Relaxed surfaces of Sc3Hf2Si4 (Pnma)

Miller indices refer to the conventional cell with roughly a = 6.9 Å, b = 13.4 Å, c = 7.2 Å. A slab's termination, or an adsorbate's site, needn't be the most stable one. Unless it was free, the lattice is the bulk crystal's, which may come from another functional.

A (231) slab (32 Hf, 48 Sc and 64 Si atoms), relaxed in r2SCAN:
144
Lattice="15.7776 0 0 -3.355 16.4586 0 0 0 25.6403" pbc="T T F"
Sc 2.815 6.88 7.392
Si 14.245 3.871 7.967
Hf 9.17 5.346 8.348
Si 10.164 7.717 8.292
Si 8.073 12.226 8.521
Sc 7.411 7.746 8.649
Si 0.877 8.316 8.552
Si 11.985 11.252 8.592
Hf 0.188 5.728 8.709
Si 10.338 3.15 8.823
Si -1.448 7.847 8.786
Hf 2.791 10.044 8.765
Si 8.853 16.097 8.779
Sc 0.544 2.287 8.936
Si 2.526 4.576 8.866
Si 4.709 8.061 8.921
Sc 3.652 13.436 8.93
Si 4.736 15.935 8.862
Sc 2.067 16.306 9.01
Sc 5.259 5.337 9.07
Hf 9.586 10.244 9.106
Sc -1.111 10.664 9.07
Hf -0.214 14.225 9.109
Sc 12.431 5.573 9.181
Sc 10.402 13.674 9.176
Si 2.622 0.307 9.259
Hf 6.952 14.39 9.327
Sc 7.495 2.531 9.442
Si 14.414 0.024 9.51
Hf 12.749 2.254 9.459
Sc 5.933 10.753 9.491
Si -2.465 13.019 9.501
Si 1.251 12.027 9.609
Sc 12.13 8.76 9.885
Hf 3.931 2.572 9.983
Sc 10.027 0.807 10.234
Si 14.634 4.099 10.314
Si 7.625 5.418 10.375
Hf 2.594 6.982 10.467
Si 1.826 14.045 10.899
Hf 9.52 7.275 10.982
Si 3.89 9.287 11.008
Si 7.699 9.342 10.992
Si 5.55 12.921 11.139
Sc -2.802 15.198 11.123
Sc 0.98 9.515 11.199
Si 1.741 1.427 11.323
Hf 11.954 11.586 11.291
Si 5.805 1.327 11.374
Si 3.935 4.901 11.432
Sc 9.934 4.007 11.458
Sc -1.129 6.931 11.484
Hf 9.232 15.812 11.478
Sc 5.862 7.271 11.612
Hf 3.175 11.798 11.561
Sc 8.301 12.225 11.559
Sc 4.115 15.418 11.647
Sc 14.832 1.609 11.677
Sc 1.192 4.242 11.743
Si -1.723 9.794 11.681
Si 9.987 9.832 11.715
Hf 0.406 16.074 11.723
Si 11.887 6.368 11.754
Sc -0.553 12.524 11.857
Si 11.885 1.869 12.024
Si 6.912 14.759 12.044
Si 8.118 1.824 12.098
Hf 6.277 3.926 12.116
Si 10.605 13.65 12.222
Hf 13.218 4.179 12.531
Sc 5.761 10.432 12.633
Si 8.148 5.844 12.822
Si 1.252 7.101 12.819
Sc 3.639 2.513 13.007
Hf 11.959 8.766 13.109
Si 11.217 15.754 13.418
Hf 3.123 9.019 13.524
Si 1.282 11.121 13.542
Si 13.293 11.076 13.616
Si -0.867 14.644 13.597
Sc 9.953 0.421 13.784
Si -0.587 3.112 13.926
Si 13.29 6.577 13.886
Sc 8.208 8.703 13.898
Hf 5.639 13.33 13.917
Si 11.123 3.151 13.959
Sc 3.538 5.673 14.029
Sc 10.346 11.336 13.964
Sc 1.93 13.985 13.993
Sc 1.099 0.72 14.081
Hf 6.225 1.147 14.08
Sc 10.529 6.014 14.157
Si 5.466 8.044 14.209
Sc -0.534 8.938 14.182
Hf 12.59 13.591 14.163
Hf 13.224 1.359 14.349
Si 7.659 11.518 14.317
Si 3.596 11.618 14.266
Sc 8.42 3.43 14.441
Si 3.85 0.024 14.501
Sc 8.847 14.205 14.517
Si 1.701 3.602 14.649
Si 5.51 3.658 14.632
Hf -0.12 5.67 14.658
Si 4.219 15.359 14.742
Hf 6.806 5.963 15.173
Si 1.775 7.527 15.266
Si 10.544 8.846 15.326
Sc -0.627 12.138 15.406
Hf 5.469 10.373 15.658
Sc 13.048 4.185 15.755
Si 8.149 0.918 16.031
Sc 3.467 2.192 16.149
Si 10.764 12.921 16.13
Si 8.51 16.384 16.139
Sc 1.905 10.414 16.198
Hf 12.429 10.69 16.181
Hf -0.907 15.014 16.313
Si 6.778 12.638 16.381
Hf -0.186 2.701 16.534
Sc 12.747 7.372 16.46
Hf 6.259 15.179 16.531
Sc 11.421 15.729 16.464
Sc 10.511 2.281 16.57
Sc 4.141 7.608 16.571
Sc 3.978 13.097 16.631
Si 4.691 4.884 16.72
Sc 8.856 10.658 16.704
Sc 2.393 15.967 16.711
Si 6.874 8.369 16.774
Si -0.938 9.795 16.817
Si 1.309 13.468 16.778
Hf 6.609 2.901 16.875
Si 10.849 5.098 16.854
Hf 9.212 7.217 16.931
Si 12.97 13.306 16.861
Si 13.193 1.693 17.048
Sc 1.989 5.199 16.991
Si 1.327 0.719 17.119
Si 8.523 4.629 17.088
Si -0.764 5.228 17.349
Hf 0.23 7.599 17.293
Si 10.932 9.074 17.673
Sc 6.585 6.065 18.249

A (142) slab (40 Hf, 60 Sc and 80 Si atoms), relaxed in r2SCAN with the first 72 atoms held:
180
Lattice="15.5263 0 0 -6.4808 18.5307 0 0 0 27.2586" pbc="T T F"
Sc 11.779 1.055 11.367
Si 0.722 3.904 11.38
Si 12.4 3.861 11.426
Si 2.389 9.182 11.432
Hf 6.989 10.848 11.374
Hf -2.394 15.492 11.385
Si 3.637 16.899 11.605
Sc 9.685 3.594 11.714
Sc 8.226 0.619 11.836
Hf 1.434 1.222 11.762
Hf 7.577 5.866 11.773
Si 3.041 3.404 11.918
Sc 2.396 6.272 11.911
Si -3.065 18.014 11.898
Si 7.01 3.288 12.043
Sc -2.4 12.481 12.12
Si 6.878 8.378 12.297
Sc -1.157 5.836 12.379
Sc -2.421 9.203 12.569
Si 5.07 6.661 12.651
Sc 14.348 2.558 12.828
Si 4.938 11.751 12.905
Sc 9.552 8.767 13.038
Si 8.907 11.635 13.03
Sc 3.722 14.419 13.113
Si 8.532 15.555 13.05
Hf 4.371 9.173 13.176
Sc 2.263 11.445 13.234
Hf 10.514 13.817 13.186
Si 1.83 16.67 13.343
Si 9.559 5.856 13.516
Si -0.451 11.177 13.522
Hf 4.959 4.19 13.574
Si 11.226 11.134 13.569
Sc 0.169 13.984 13.581
Hf 7.862 18.078 13.564
Si 6.257 1.713 13.736
Si 10.106 1.756 13.69
Si 11.773 7.034 13.742
Hf 0.846 8.7 13.685
Hf 6.989 13.344 13.695
Sc -0.845 17.437 13.677
Si -2.506 14.751 13.915
Sc 3.542 1.445 14.024
Hf 1.434 3.717 14.083
Sc -4.398 17.002 14.146
Hf 4.337 17.604 14.073
Si 12.424 1.255 14.228
Sc 11.779 4.124 14.221
Si 6.318 15.866 14.208
Si 0.867 1.139 14.353
Sc 6.984 10.333 14.431
Si 0.735 6.229 14.607
Sc 8.226 3.688 14.689
Sc 6.962 7.054 14.88
Si -1.073 4.513 14.961
Sc 8.205 0.409 15.138
Si -1.205 9.603 15.216
Sc 3.409 6.618 15.348
Si 2.764 9.487 15.34
Sc -2.421 12.271 15.423
Si 2.389 13.407 15.36
Hf -1.772 7.025 15.486
Sc 11.647 9.297 15.545
Hf 4.371 11.668 15.496
Si -4.313 14.522 15.653
Si 3.416 3.708 15.827
Si 8.932 9.029 15.832
Hf 14.342 2.042 15.884
Si 5.083 8.986 15.879
Sc 9.552 11.835 15.891
Hf 1.719 15.929 15.874
Sc -5.448 16.963 7.517
Si 3.518 12.552 7.909
Si 1.824 10.929 8.257
Sc 9.875 13.561 8.28
Si 1.784 16.153 8.261
Si 5.764 15.846 8.402
Si 11.91 1.448 8.507
Sc -0.919 15.806 8.523
Sc 6.216 12.99 8.563
Hf 1.127 13.471 8.592
Si 5.117 2.301 8.669
Hf 7.176 18.075 8.689
Sc 7.095 0.203 8.825
Si -3.64 15.506 8.809
Si 8.082 15.513 8.789
Si 6.266 10.18 8.909
Si 0.75 0.595 9.033
Hf 11.097 3.88 9.034
Hf 1.6 8.426 8.979
Si 8.372 11.363 9.049
Si 2.985 6.145 9.092
Si 6.909 6.107 9.138
Hf -2.367 13.042 9.107
Hf 3.93 17.648 9.085
Sc 2.487 3.084 9.241
Sc -3.067 18.328 9.182
Sc 0.348 5.747 9.314
Hf 7.508 3.374 9.441
Si 9.547 1.632 9.526
Si 9.163 5.581 9.528
Si 13.236 5.345 9.628
Hf -1.822 7.978 9.581
Sc 3.758 14.621 9.634
Sc 14.312 2.691 9.675
Sc 8.501 8.436 9.732
Si -2.569 10.52 10.021
Sc 5.081 7.985 10.11
Sc 4.929 4.754 10.324
Sc 3.782 11.301 10.322
Si 11.172 8.837 10.48
Si -4.428 13.922 10.629
Sc 0.144 10.913 10.741
Si -0.47 13.788 10.72
Hf 10.433 11.331 10.771
Sc -5.645 16.578 10.765
Si -0.869 17.654 10.756
Sc 8.396 13.633 10.914
Hf 1.124 15.947 10.901
Si 14.444 0.271 11.075
Hf 11.139 6.347 11.155
Si 0.142 8.009 11.238
Si 5.668 13.355 11.249
Hf 4.952 1.69 11.26
Si 1.864 13.306 11.261
Sc 6.317 16.18 11.297
Si 5.652 4.899 15.997
Hf 0.853 11.205 16.004
Sc 8.52 15.24 15.969
Si 9.179 18.062 16.01
Si -2.554 18.16 16.023
Hf 10.195 6.541 16.111
Si 6.886 12.621 16.186
Sc 6.44 17.793 16.32
Sc 5.696 2.002 16.434
Hf -1.817 15.504 16.365
Hf 10.911 1.574 16.493
Si 0.171 13.774 16.506
Sc 4.958 14.848 16.485
Si -0.217 17.64 16.532
Si 3.735 17.519 16.632
Si 10.148 4.058 16.801
Sc 0.894 8.12 16.949
Sc 2.013 1.565 16.956
Sc 0.738 4.872 17.139
Si 8.381 2.374 17.225
Sc 12.841 4.446 17.526
Sc -4.429 16.789 17.549
Si 8.101 7.533 17.635
Sc 7.016 10.197 17.586
Hf 7.576 4.884 17.682
Si 12.174 7.304 17.733
Si -3.739 11.26 17.735
Hf -1.699 9.508 17.816
Sc 5.452 7.129 17.935
Sc 3.332 9.822 18.012
Si -1.096 6.762 18.119
Sc 2.387 13.114 18.074
Hf 1.652 18.399 18.144
Si 12.969 1.528 18.216
Hf 4.26 4.414 18.24
Si 2.834 6.641 18.161
Hf 10.236 9.008 18.221
Si 5.059 12.303 18.221
Hf -4.609 13.774 18.186
Si -0.328 2.614 18.343
Sc -1.29 12.683 18.439
Si 6.775 15.919 18.437
Si 2.955 15.931 18.453
Si 0.697 10.579 18.592
Hf 7.687 13.361 18.571
Hf -1.834 17.883 18.613
Sc 8.564 18.366 18.624
Si 9.424 11.443 18.748
Sc 0.218 15.684 18.696
Si 9.106 15.6 18.858
Si -2.489 15.317 19.021
Sc 4.982 17.882 18.968
Sc 4.78 14.477 19.727

A (021) slab (24 Hf, 36 Sc and 48 Si atoms), relaxed in r2SCAN:
108
Lattice="6.9057 0 0 0 19.6312 0 0 0 28.5625" pbc="T T F"
Si 2.015 1.614 7.588
Si 6.762 11.727 7.563
Si 1.186 17.11 7.597
Sc 0.156 14.525 7.74
Hf 2.324 4.401 7.833
Hf 0.894 9.366 7.95
Sc 4.55 2.292 8.039
Si 5.64 7.685 8.081
Sc 2.385 12.169 8.096
Sc 3.181 18.822 8.278
Si 1.019 6.708 8.372
Hf 5.711 5.087 8.524
Hf 4.818 10.113 8.518
Sc 3.474 15.352 8.465
Si 5.816 16.854 8.522
Si 0.26 2.856 8.618
Si 4.95 12.839 8.744
Sc 0.061 19.576 8.979
Sc 3.382 7.264 9.886
Si 3.683 4.317 10.048
Si 2.406 10.053 9.987
Si 1.51 14.007 10.007
Hf 1.138 16.808 10.248
Si 4.591 0.522 10.328
Hf 2.301 2.08 10.296
Sc 0.097 11.583 10.516
Sc 1.099 4.929 10.602
Sc 5.781 14.688 10.594
Sc 6.828 8.032 10.718
Hf 5.755 2.799 10.916
Hf 4.625 17.525 10.864
Si 2.313 19.108 10.898
Si 4.577 9.618 11.116
Si 5.409 5.563 11.241
Sc 3.551 12.352 11.249
Si 3.201 15.291 11.208
Sc 0.059 0.015 12.41
Si 1.968 6.8 12.413
Si 1.106 2.792 12.524
Si 6.643 16.711 12.498
Hf 2.295 9.558 12.671
Si 5.786 12.886 12.828
Hf 1.134 14.477 12.765
Sc 3.382 4.357 12.99
Sc 4.563 7.45 13.032
Sc 2.341 17.299 13.094
Sc 3.536 0.772 13.151
Si 1.136 11.858 13.264
Hf 5.754 10.293 13.4
Hf 4.623 15.176 13.441
Si 5.776 2.372 13.554
Si 0.241 8.047 13.621
Sc 6.822 5.134 13.692
Si 4.933 17.947 13.673
Si 3.694 9.457 14.942
Sc 3.369 12.37 14.871
Si 1.48 19.188 14.889
Si 2.323 15.132 15.008
Hf 1.17 2.328 15.122
Hf 2.301 7.211 15.162
Si 4.589 5.646 15.299
Sc 0.083 16.732 15.412
Sc 5.794 0.205 15.469
Sc 1.111 10.054 15.53
Sc 6.834 13.147 15.572
Si 2.333 4.618 15.734
Hf 4.587 3.027 15.798
Hf 5.748 7.947 15.892
Si 4.559 14.712 16.038
Si 3.191 0.793 16.065
Si 5.42 10.704 16.15
Sc 3.512 17.489 16.152
Sc 0.098 5.152 17.314
Si 1.957 11.941 17.321
Si 6.654 2.213 17.355
Si 1.124 7.886 17.446
Hf 2.302 14.705 17.647
Si 5.766 18.027 17.665
Hf 1.172 19.611 17.698
Sc 3.375 9.472 17.844
Sc 2.328 2.816 17.969
Sc 3.55 5.921 18.047
Sc 4.552 12.575 17.961
Si 1.138 16.982 18.235
Hf 4.591 0.696 18.315
Hf 5.754 15.424 18.266
Si 0.23 13.188 18.514
Si 4.963 3.497 18.555
Si 5.859 7.451 18.576
Sc 6.834 10.24 18.677
Sc 3.513 17.56 19.583
Si 1.497 4.665 19.818
Si 3.712 14.648 19.944
Si 2.363 0.65 20.041
Hf 1.365 7.391 20.045
Hf 2.258 12.417 20.039
Sc 0.021 2.152 20.097
Si 4.472 10.796 20.19
Sc 6.634 18.314 20.284
Sc 5.838 5.335 20.466
Si 2.188 9.819 20.482
Sc 1.097 15.212 20.523
Hf 4.347 8.138 20.613
Hf 5.777 13.103 20.729
Sc 3.609 2.98 20.822
Si 4.639 0.394 20.965
Si 3.31 5.777 20.999
Si 5.468 15.89 20.975

A (132) slab (32 Hf, 48 Sc and 64 Si atoms), relaxed in r2SCAN with the first 64 atoms held:
144
Lattice="15.5263 0 0 2.9026 16.5444 0 0 0 25.1293" pbc="T T F"
Si 16.249 13.714 10.832
Si 5.63 8.94 10.859
Si 12.4 13.678 10.884
Hf 7.577 15.711 10.947
Si 14.454 10.085 10.994
Hf 4.959 11.509 11.016
Sc 17.922 16.133 11.027
Si 3.975 1.728 11.116
Sc 16.346 7.824 11.08
Si 2.036 5.153 11.247
Hf 7.611 7.237 11.236
Sc 11.779 10.891 11.218
Sc 9.685 13.453 11.206
Sc 10.203 2.582 11.27
Si 6.005 5.055 11.387
Si 3.041 13.294 11.435
Sc 14.887 4.896 11.616
Sc 12.793 7.458 11.604
Hf 16.961 11.112 11.586
Si 7.01 13.196 11.575
Sc 14.369 15.767 11.552
Si 2.168 0.077 11.706
Sc 8.226 10.525 11.742
Sc 6.65 2.216 11.795
Hf 4.087 6.84 11.806
Si 10.118 8.264 11.828
Hf 1.468 2.638 11.875
Si 12.172 4.671 11.938
Si 8.323 4.635 11.99
Si 3.416 9.409 11.963
Hf 13.47 2.24 12.445
Sc 14.348 12.583 12.454
Si 8.87 0.599 12.734
Si 9.559 15.946 12.675
Sc 4.081 3.961 12.956
Hf 4.959 14.304 12.965
Si 15.013 7.135 13.447
Si 10.106 11.91 13.42
Si 6.257 11.873 13.472
Hf 16.961 13.906 13.535
Si 8.311 8.28 13.581
Hf 14.342 9.704 13.603
Sc 11.779 14.328 13.615
Sc 10.203 6.019 13.667
Si 16.261 16.467 13.703
Si 11.419 3.348 13.835
Hf 1.468 5.433 13.824
Sc 5.636 9.086 13.805
Sc 3.542 11.649 13.794
Sc 4.06 0.778 13.858
Si 15.388 3.251 13.974
Si 12.424 11.489 14.023
Sc 8.226 13.962 14.139
Sc 8.744 3.091 14.203
Sc 6.65 5.653 14.192
Hf 10.818 9.307 14.173
Si 16.393 11.392 14.162
Sc 2.083 8.72 14.33
Si 14.454 14.817 14.294
Sc 0.507 0.412 14.383
Hf 13.47 5.035 14.394
Si 3.975 6.459 14.416
Hf 10.852 0.833 14.462
Si 6.029 2.866 14.526
Si 3.338 2.95 7.58
Si 5.43 3.992 7.576
Hf 14.151 1.253 7.85
Sc 16.572 7.751 7.791
Si 11.915 10.868 8.334
Si 2.951 15.632 8.255
Si 6.896 15.578 8.308
Si 5.11 11.763 8.365
Hf 10.848 0.975 8.475
Hf 11.094 13.354 8.513
Sc 15.848 15.226 8.539
Sc 5.586 1.382 8.553
Si 10.02 3.491 8.596
Si 8.253 7.097 8.607
Sc 1.014 4.353 8.838
Sc 5.538 6.745 8.823
Si 12.24 6.715 8.793
Hf 13.641 8.969 8.779
Sc 7.106 9.701 8.769
Sc 2.482 12.604 8.836
Si 9.154 15.103 8.775
Si 13.213 14.901 8.889
Sc 2.137 1.04 9.015
Si 16.248 10.1 8.994
Hf 7.503 12.914 8.991
Si 8.31 1.917 9.219
Hf 7.461 4.408 9.176
Si 14.584 6.419 9.225
Hf 10.429 8.635 9.227
Sc 3.394 9.354 9.244
Si 9.55 11.198 9.31
Sc 14.298 12.276 9.292
Sc 12.726 3.907 9.366
Si 2.815 6.57 9.354
Sc 4.92 14.406 9.67
Hf 4.07 4.072 9.873
Si 15.035 2.382 10.078
Si 12.773 1.174 10.152
Sc 10.207 5.724 10.173
Hf 11.131 16.092 10.262
Si 12.819 7.649 14.528
Si 2.208 2.826 14.622
Hf 7.299 0.442 15.147
Sc 8.201 10.818 15.215
Si 3.413 14.165 15.301
Si 5.651 15.367 15.266
Hf 14.341 12.486 15.588
Sc 13.498 2.13 15.726
Sc 5.693 12.622 16.045
Sc 4.14 4.268 16.122
Si 8.884 5.338 16.095
Si 15.608 10.018 16.121
Hf 10.901 12.066 16.114
Sc 15.025 7.199 16.172
Hf 8.014 7.897 16.188
Si 3.874 10.091 16.152
Si 10.142 14.598 16.19
Sc 16.334 15.508 16.346
Hf 10.928 3.618 16.42
Si 2.178 6.436 16.421
Si 5.211 1.634 16.523
Sc 12.878 9.77 16.493
Sc 17.547 12.135 16.486
Si 9.276 1.437 16.639
Sc 15.942 3.934 16.576
Sc 11.335 6.844 16.6
Hf 4.788 7.56 16.641
Si 6.205 9.808 16.621
Sc 12.805 15.213 16.684
Si 10.161 9.475 16.81
Si 8.405 13.04 16.812
Sc 2.585 1.295 16.882
Hf 7.333 3.181 16.896
Hf 7.595 15.561 16.932
Si 13.316 4.788 17.041
Si 11.535 0.91 17.113
Si 15.466 0.909 17.148
Si 6.52 5.67 17.076
Sc 1.877 8.783 17.62
Hf 4.238 15.273 17.551
